Relaxed structures: In0.4375Ga0.5625As/In0.6875Al0.125Ga0.1875As on InP(001)

Each layer is strained to the substrate's lattice, and an alloy is one quasirandom cell.

A superlattice of the two layers (Al3As48Ga18In27), relaxed in r2SCAN:
96
Lattice="8.3226 0 0 0 8.3226 0 0 0 35.4374" pbc="T T T"
In 8.288 4.202 0.728
Ga 4.196 4.197 0.753
Ga 4.199 8.29 0.804
In 8.29 8.288 0.781
As 2.18 4.269 2.145
As 2.172 8.22 2.202
As 6.155 0.005 2.309
As 6.14 4.163 2.252
In 2.126 2.104 3.635
Ga 6.186 2.106 3.65
Ga 2.135 6.223 3.622
Ga 6.194 6.225 3.632
As 0.001 6.158 4.924
As 8.215 2.179 5.033
As 4.165 6.24 5.055
As 4.262 2.083 5.163
Ga 8.28 4.206 6.435
Ga 4.188 4.196 6.458
Ga 4.198 8.288 6.466
In 8.288 8.294 6.459
As 2.189 0.005 7.849
As 2.083 4.165 7.752
As 6.223 4.269 7.867
As 6.133 8.223 7.963
In 2.148 2.114 9.381
In 6.186 2.111 9.387
In 2.138 6.216 9.376
Ga 6.185 6.22 9.377
As 8.217 6.228 10.734
As 0.008 2.096 10.853
As 4.269 6.215 10.941
As 4.167 2.101 11.059
Ga 4.201 8.285 12.349
In 8.288 8.284 12.327
Ga 4.2 4.194 12.394
In 8.286 4.201 12.378
As 2.174 8.217 13.738
As 2.184 4.266 13.796
As 6.153 8.321 13.849
As 6.138 4.159 13.906
In 2.128 2.058 15.232
Ga 6.184 2.056 15.246
Ga 2.136 6.265 15.216
Ga 6.193 6.262 15.232
As 0.005 6.249 16.509
As 8.213 2.076 16.619
As 4.163 6.334 16.65
As 4.264 1.977 16.759
In 4.192 4.19 18.161
In 8.277 4.2 18.152
Ga 4.199 8.281 18.164
In 8.287 8.287 18.156
As 2.189 0.003 19.571
As 2.082 4.145 19.663
As 6.135 8.203 19.686
As 6.224 4.273 19.779
In 2.153 2.051 21.211
In 6.19 2.055 21.176
In 2.14 6.259 21.175
Al 6.187 6.258 21.201
As 8.23 6.256 22.545
As 8.315 2.071 22.666
As 4.256 6.236 22.752
As 4.195 2.078 22.873
Al 4.191 4.193 24.184
In 8.284 4.203 24.17
Ga 4.199 8.282 24.176
In 8.289 8.284 24.169
As 2.183 4.169 25.583
As 2.178 8.308 25.561
As 6.128 4.26 25.696
As 6.147 8.227 25.675
Ga 6.183 6.259 27.148
In 2.141 2.062 27.151
In 6.195 2.069 27.153
In 2.123 6.253 27.152
As 8.215 6.243 28.539
As 8.32 2.086 28.654
As 4.255 6.328 28.678
As 4.178 1.981 28.795
In 4.194 4.191 30.192
In 8.274 4.202 30.186
Ga 4.202 8.28 30.183
In 8.285 8.288 30.177
As 2.189 8.296 31.588
As 2.082 4.174 31.695
As 6.133 8.227 31.711
As 6.223 4.255 31.819
In 2.152 2.045 33.201
In 6.187 2.052 33.235
In 2.143 6.267 33.234
Al 6.189 6.268 33.212
As 8.213 6.274 34.574
As 0.017 2.058 34.689
As 4.28 6.259 34.786
As 4.16 2.068 34.899
